Relaxed crystal structures

Sr2CaAlO4F (Ima2), relaxed in r2SCAN:
{"group": "Ima2", "cell": {"a": 10.996, "b": 6.623, "c": 6.617}, "sites": [["Sr", "4a", 0, 0, 0], ["Sr", "4b", 0.25, 0.164, 0.3433], ["Ca", "4b", 0.25, 0.8275, 0.6823], ["Al", "4a", 0, 0, 0.5062], ["O", "8c", 0.1051, 0.1365, 0.6532], ["O", "8c", 0.1032, 0.8504, 0.3633], ["F", "4b", 0.25, 0.9882, 1.0063]]}
